Relaxed structures: Im-3m Li(110) on I-4 Ni3P(100)

9 cells of Li(110) on 2 of Ni3P(100), with [1-12] along [001]; the film is strained by +1.5% and −2.0% in the plane and −0.1% along its normal. The learned potential PET-MAD placed the film on the substrate, for up to three pairs of terminations. DFT then relaxed up to 6 Å on each side of the interface, with the rest of the substrate held and the rest of the film rigid, and the same atoms of each slab alone.

The interface (Li45Ni72P24), relaxed in r2SCAN+rVV10:
141
Lattice="8.6339 0 0 0 8.8444 0 0 0 38.4" pbc="T T F"
P 3.195 6.288 7.543
P 7.512 6.288 7.543
Ni 1.03 5.646 7.59
Ni 5.347 5.646 7.59
Ni 0.146 0.736 8.008
Ni 4.463 0.736 8.008
Ni 2.172 8.129 8.19
Ni 6.489 8.129 8.19
Ni 3.322 4.198 8.269
Ni 7.639 4.198 8.269
Ni 2.152 1.914 8.618
Ni 6.469 1.914 8.618
P 1.167 3.877 8.819
P 5.484 3.877 8.819
Ni 0.027 7.311 9.127
Ni 4.344 7.311 9.127
P 3.283 0.425 9.676
P 7.6 0.425 9.676
Ni 2.232 5.891 9.683
Ni 6.549 5.891 9.683
Ni 4.286 2.471 9.97
Ni 8.602 2.471 9.97
Ni 1.149 0.275 10.377
Ni 5.466 0.275 10.377
Ni 0.031 5.042 10.509
Ni 4.348 5.042 10.509
Ni 2.172 3.462 10.785
Ni 6.489 3.462 10.785
P 0.997 6.918 11.124
P 5.314 6.918 11.124
Ni 3.135 7.668 11.278
Ni 7.452 7.668 11.278
Ni 3.14 1.222 11.802
Ni 7.457 1.222 11.802
P 0.995 1.925 11.927
P 5.312 1.925 11.927
Ni 2.211 5.383 12.219
Ni 6.528 5.383 12.219
Ni 4.277 3.747 12.502
Ni 8.594 3.747 12.502
Ni 1.18 8.558 12.715
Ni 5.497 8.558 12.715
Ni 4.296 6.371 13.011
Ni 8.613 6.371 13.011
P 3.321 8.418 13.425
P 7.638 8.418 13.425
Ni 2.18 2.935 13.473
Ni 6.497 2.935 13.473
Ni 0.021 1.487 13.998
Ni 4.338 1.487 13.998
P 1.162 4.849 14.046
P 5.479 4.849 14.046
Ni 2.137 6.896 14.46
Ni 6.454 6.896 14.46
Ni 7.656 4.699 14.738
Ni 3.342 4.702 14.753
Ni 2.123 0.678 14.962
Ni 6.433 0.687 14.951
Ni 0.05 7.859 15.252
Ni 4.361 7.884 15.269
P 3.166 2.505 15.541
P 7.463 2.523 15.527
Ni 0.989 3.204 15.653
Ni 5.3 3.228 15.673
Ni 0.968 5.594 16.197
Ni 5.302 5.611 16.236
P 7.465 6.324 16.349
P 3.17 6.347 16.352
Ni 0.038 0.978 16.601
Ni 4.347 0.98 16.676
Ni 6.466 8.19 16.909
Ni 2.159 8.209 16.954
Ni 3.368 4.144 17.129
Ni 7.622 4.172 17.119
Ni 2.14 1.938 17.493
Ni 6.459 1.976 17.474
P 1.164 3.973 17.766
Ni 0.022 7.355 17.816
P 5.455 4.033 17.877
Ni 4.34 7.372 17.883
Ni 2.183 5.967 18.333
Ni 6.496 6.008 18.428
P 7.685 0.484 18.491
P 3.336 0.478 18.612
Ni 0.027 2.469 18.858
Ni 4.335 2.46 18.945
Ni 5.558 0.243 19.097
Ni 1.137 0.197 19.186
Ni 0.048 5.056 19.303
Ni 4.359 5.207 19.437
Ni 6.668 3.623 19.541
Ni 2.37 3.748 19.48
P 0.94 6.95 19.869
Ni 3.098 7.599 20.022
P 5.372 7.108 20.057
Ni 7.543 7.785 20.059
Li 2.273 1.734 20.613
Li 7.142 1.419 20.816
Li 6.946 5.466 21.141
Li 4.425 0.522 21.225
Li 0.246 3.351 21.161
Li 4.626 3.476 21.244
Li 1.984 5.298 21.242
Li 1.119 8.4 21.73
Li 4.189 6.334 21.957
Li 6.361 7.913 22.646
Li 2.689 2.619 23.508
Li 5.701 1.908 23.734
Li 0.052 6.604 23.666
Li 3.122 8.438 23.745
Li 8.587 0.912 23.829
Li 8.45 3.772 23.873
Li 5.709 4.87 23.896
Li 2.723 5.408 24.05
Li 4.263 0.751 26.137
Li 1.385 1.734 26.137
Li 7.141 2.716 26.137
Li 4.263 3.699 26.137
Li 1.385 4.682 26.137
Li 7.141 5.665 26.137
Li 4.263 6.647 26.137
Li 1.385 7.63 26.137
Li 7.141 8.613 26.137
Li 8.586 0.746 28.55
Li 5.708 1.728 28.55
Li 2.83 2.711 28.55
Li 8.586 3.694 28.55
Li 5.708 4.677 28.55
Li 2.83 5.659 28.55
Li 8.586 6.642 28.55
Li 5.708 7.625 28.55
Li 2.83 8.607 28.55
Li 4.263 0.753 30.909
Li 1.385 1.736 30.909
Li 7.141 2.718 30.909
Li 4.263 3.701 30.909
Li 1.385 4.684 30.909
Li 7.141 5.666 30.909
Li 4.263 6.649 30.909
Li 1.385 7.632 30.909
Li 7.141 8.615 30.909

The strained slab of Im-3m Li(110) alone (Li45), relaxed in r2SCAN+rVV10:
45
Lattice="8.6339 0 0 0 8.8444 0 0 0 23.04" pbc="T T F"
Li 4.282 0.773 6.751
Li 1.404 1.756 6.751
Li 7.16 2.739 6.751
Li 4.282 3.721 6.751
Li 1.404 4.704 6.751
Li 7.16 5.687 6.751
Li 4.282 6.67 6.751
Li 1.404 7.652 6.751
Li 7.16 8.635 6.751
Li 8.604 0.768 9.109
Li 5.726 1.751 9.109
Li 2.848 2.734 9.109
Li 8.604 3.716 9.109
Li 5.726 4.699 9.109
Li 2.848 5.682 9.109
Li 8.604 6.665 9.109
Li 5.726 7.647 9.109
Li 2.848 8.63 9.109
Li 4.283 0.77 11.517
Li 1.405 1.753 11.517
Li 7.161 2.735 11.517
Li 4.283 3.718 11.517
Li 1.405 4.701 11.517
Li 7.161 5.684 11.517
Li 4.283 6.666 11.517
Li 1.405 7.649 11.517
Li 7.161 8.632 11.517
Li 8.606 0.765 13.93
Li 5.728 1.747 13.93
Li 2.85 2.73 13.93
Li 8.606 3.713 13.93
Li 5.728 4.696 13.93
Li 2.85 5.678 13.93
Li 8.606 6.661 13.93
Li 5.728 7.644 13.93
Li 2.85 8.626 13.93
Li 4.283 0.772 16.289
Li 1.405 1.754 16.289
Li 7.161 2.737 16.289
Li 4.283 3.72 16.289
Li 1.405 4.703 16.289
Li 7.161 5.685 16.289
Li 4.283 6.668 16.289
Li 1.405 7.651 16.289
Li 7.161 8.633 16.289

The interface (Li45Ni72P24), relaxed in r2SCAN+rVV10:
141
Lattice="8.6339 0 0 0 8.8444 0 0 0 38.4" pbc="T T F"
Ni 3.401 4.179 7.58
Ni 7.718 4.179 7.58
Ni 2.245 2.032 7.919
Ni 6.562 2.032 7.919
P 1.21 4.075 7.885
P 5.527 4.075 7.885
Ni 4.223 7.16 8.201
Ni 8.54 7.16 8.201
P 3.422 0.341 8.477
P 7.739 0.341 8.477
Ni 2.168 5.882 8.682
Ni 6.485 5.882 8.682
Ni 0.069 2.45 8.991
Ni 4.386 2.45 8.991
Ni 1.215 0.226 9.267
Ni 5.532 0.226 9.267
Ni 4.313 5.095 9.603
Ni 8.63 5.095 9.603
Ni 2.208 3.48 9.874
Ni 6.525 3.48 9.874
P 0.996 6.961 10.104
P 5.313 6.961 10.104
Ni 3.107 7.666 10.274
Ni 7.424 7.666 10.274
Ni 3.163 1.199 10.745
Ni 7.48 1.199 10.745
P 1.029 1.884 10.889
P 5.346 1.884 10.889
Ni 2.214 5.412 11.228
Ni 6.531 5.412 11.228
Ni 4.29 3.704 11.518
Ni 8.607 3.704 11.518
Ni 1.174 8.581 11.694
Ni 5.491 8.581 11.694
Ni 4.312 6.385 12.005
Ni 8.629 6.385 12.005
P 3.319 8.438 12.401
P 7.636 8.438 12.401
Ni 2.179 2.91 12.456
Ni 6.496 2.91 12.456
Ni 0.021 1.487 12.968
Ni 4.338 1.487 12.968
P 1.162 4.849 13.016
P 5.479 4.849 13.016
Ni 2.137 6.896 13.429
Ni 6.454 6.896 13.429
Ni 3.338 4.709 13.725
Ni 7.655 4.709 13.725
Ni 2.119 0.679 13.929
Ni 6.436 0.679 13.929
Ni 0.04 7.857 14.237
Ni 4.357 7.857 14.237
P 3.155 2.522 14.489
P 7.472 2.522 14.489
Ni 0.979 3.231 14.629
Ni 5.295 3.231 14.629
Ni 0.955 5.619 15.178
Ni 5.279 5.614 15.177
P 3.152 6.337 15.331
P 7.472 6.343 15.338
Ni 0.017 0.981 15.603
Ni 4.342 0.987 15.592
Ni 2.129 8.192 15.927
Ni 6.465 8.201 15.93
Ni 3.314 4.125 16.098
Ni 7.639 4.13 16.099
Ni 2.13 1.928 16.419
Ni 6.456 1.934 16.424
P 1.146 4.013 16.793
P 5.465 4.009 16.779
Ni 0.05 7.397 16.849
Ni 4.385 7.392 16.8
Ni 2.159 5.946 17.31
Ni 6.484 5.941 17.321
P 3.311 0.424 17.465
P 7.628 0.428 17.502
Ni 0.006 2.456 17.801
Ni 4.313 2.452 17.788
Ni 5.465 0.254 18.311
Ni 4.283 5.154 18.305
Ni 8.595 5.159 18.329
Ni 1.138 0.268 18.353
Ni 2.175 3.437 18.633
Ni 6.483 3.459 18.622
P 1.024 6.985 18.949
P 5.342 6.96 18.936
Ni 3.236 7.625 18.948
Ni 7.511 7.621 19.026
Ni 3.145 1.251 19.59
Ni 7.455 1.316 19.607
P 5.334 1.917 19.79
Ni 2.246 5.46 19.773
P 1.057 1.928 19.856
Ni 6.518 5.433 19.856
Ni 4.176 3.643 20.12
Ni 8.48 3.635 20.123
Li 0.26 8.542 20.836
Li 5.826 8.532 20.889
Li 0.157 5.875 20.985
Li 4.278 5.927 20.97
Li 2.692 7.975 21.243
Li 6.393 3.406 21.358
Li 2.044 3.672 21.381
Li 3.886 1.738 21.915
Li 8.603 1.902 22.18
Li 6.642 6.178 22.273
Li 4.629 4.433 23.417
Li 1.935 6.017 23.421
Li 8.04 4.208 23.698
Li 8.005 8.134 23.694
Li 2.128 0.137 23.831
Li 5.888 1.56 23.772
Li 4.757 7.708 23.775
Li 2.187 2.952 24.063
Li 3.701 0.848 26.112
Li 0.823 1.831 26.112
Li 6.579 2.813 26.112
Li 3.701 3.796 26.112
Li 0.823 4.779 26.112
Li 6.579 5.761 26.112
Li 3.701 6.744 26.112
Li 0.823 7.727 26.112
Li 6.579 8.71 26.112
Li 8.024 0.843 28.525
Li 5.146 1.825 28.525
Li 2.268 2.808 28.525
Li 8.024 3.791 28.525
Li 5.146 4.773 28.525
Li 2.268 5.756 28.525
Li 8.024 6.739 28.525
Li 5.146 7.721 28.525
Li 2.268 8.704 28.525
Li 3.701 0.85 30.884
Li 0.823 1.832 30.884
Li 6.579 2.815 30.884
Li 3.701 3.798 30.884
Li 0.823 4.78 30.884
Li 6.579 5.763 30.884
Li 3.701 6.746 30.884
Li 0.823 7.729 30.884
Li 6.579 8.711 30.884

The interface (Li45Ni72P24), relaxed in r2SCAN+rVV10:
141
Lattice="8.6339 0 0 0 8.8444 0 0 0 38.4" pbc="T T F"
Ni 2.088 0.785 7.631
Ni 6.405 0.785 7.631
P 3.296 2.484 7.756
P 7.613 2.484 7.756
Ni 0.014 7.9 7.847
Ni 4.331 7.9 7.847
Ni 1.065 3.146 8.04
Ni 5.382 3.146 8.04
P 3.157 6.294 8.529
P 7.474 6.294 8.529
Ni 1.03 5.646 8.576
Ni 5.347 5.646 8.576
Ni 0.072 1.024 9.012
Ni 4.389 1.024 9.012
Ni 3.3 4.184 9.198
Ni 7.617 4.184 9.198
Ni 2.099 8.048 9.292
Ni 6.416 8.048 9.292
Ni 2.21 1.985 9.837
Ni 6.527 1.985 9.837
P 1.157 4.016 10.081
P 5.474 4.016 10.081
Ni 4.299 7.286 10.252
Ni 8.616 7.286 10.252
Ni 2.205 5.877 10.742
Ni 6.522 5.877 10.742
P 3.307 0.39 10.789
P 7.624 0.39 10.789
Ni 4.314 2.51 11.162
Ni 8.631 2.51 11.162
Ni 1.151 0.282 11.474
Ni 5.468 0.282 11.474
Ni 4.289 5.062 11.643
Ni 8.606 5.062 11.643
Ni 2.187 3.45 11.969
Ni 6.504 3.45 11.969
P 0.983 6.924 12.225
P 5.3 6.924 12.225
Ni 3.108 7.645 12.393
Ni 7.425 7.645 12.393
Ni 3.137 1.191 12.933
Ni 7.454 1.191 12.933
P 0.996 1.9 13.073
P 5.313 1.9 13.073
Ni 2.198 5.409 13.325
Ni 6.515 5.409 13.325
Ni 4.277 3.743 13.633
Ni 8.594 3.743 13.633
Ni 1.18 8.558 13.837
Ni 5.497 8.558 13.837
Ni 4.296 6.371 14.133
Ni 8.613 6.371 14.133
P 3.321 8.418 14.546
P 7.638 8.418 14.546
Ni 2.18 2.935 14.595
Ni 6.497 2.935 14.595
Ni 0.029 1.494 15.121
Ni 4.346 1.488 15.11
P 1.149 4.836 15.163
P 5.482 4.836 15.16
Ni 2.131 6.894 15.57
Ni 6.464 6.901 15.587
Ni 3.335 4.69 15.859
Ni 7.638 4.698 15.891
Ni 2.133 0.685 16.088
Ni 6.451 0.7 16.076
Ni 4.372 7.848 16.354
Ni 0.04 7.869 16.383
P 3.192 2.523 16.642
P 7.506 2.534 16.668
Ni 1 3.24 16.797
Ni 5.327 3.208 16.796
Ni 0.899 5.636 17.304
Ni 5.278 5.58 17.299
P 3.154 6.315 17.437
P 7.454 6.363 17.525
Ni 4.367 0.946 17.722
Ni 0.056 0.969 17.748
Ni 2.109 8.178 18.066
Ni 6.484 8.226 18.065
Ni 3.399 4.156 18.259
Ni 7.618 4.222 18.312
Ni 2.215 1.987 18.551
Ni 6.504 1.959 18.55
Ni 4.308 7.359 18.904
P 1.26 4.05 18.973
P 5.555 4.047 19.096
Ni 8.63 7.396 19.066
Ni 2.082 6.036 19.362
Ni 6.284 6.111 19.455
P 3.36 0.341 19.674
P 7.694 0.455 19.753
Ni 4.376 2.398 19.791
Ni 0.003 2.496 19.773
Ni 5.538 0.223 20.166
Ni 1.246 0.426 20.18
Li 3.782 4.816 20.672
Li 8.631 5.14 20.674
Li 6.505 2.217 21.137
Li 2.007 2.886 21.055
Li 7.179 7.509 21.307
Li 1.59 7.273 21.402
Li 4.351 7.273 21.356
Li 6.212 4.744 21.492
Li 3.778 1.103 21.902
Li 0.058 0.958 22.339
Li 5.851 0.273 23.518
Li 2.441 5.148 23.48
Li 4.975 3.174 23.61
Li 8.132 3.754 23.557
Li 5.349 6.168 23.806
Li 8.326 6.809 23.792
Li 2.205 2.19 23.926
Li 2.625 8.146 23.863
Li 1.018 0.182 26.067
Li 3.896 1.165 26.067
Li 6.774 2.148 26.067
Li 1.018 3.131 26.067
Li 3.896 4.113 26.067
Li 6.774 5.096 26.067
Li 1.018 6.079 26.067
Li 3.896 7.061 26.067
Li 6.774 8.044 26.067
Li 5.34 0.188 28.48
Li 8.219 1.17 28.48
Li 2.463 2.153 28.48
Li 5.34 3.136 28.48
Li 8.219 4.119 28.48
Li 2.463 5.101 28.48
Li 5.34 6.084 28.48
Li 8.219 7.067 28.48
Li 2.463 8.049 28.48
Li 1.018 0.181 30.839
Li 3.896 1.163 30.839
Li 6.774 2.146 30.839
Li 1.018 3.129 30.839
Li 3.896 4.112 30.839
Li 6.774 5.094 30.839
Li 1.018 6.077 30.839
Li 3.896 7.06 30.839
Li 6.774 8.042 30.839
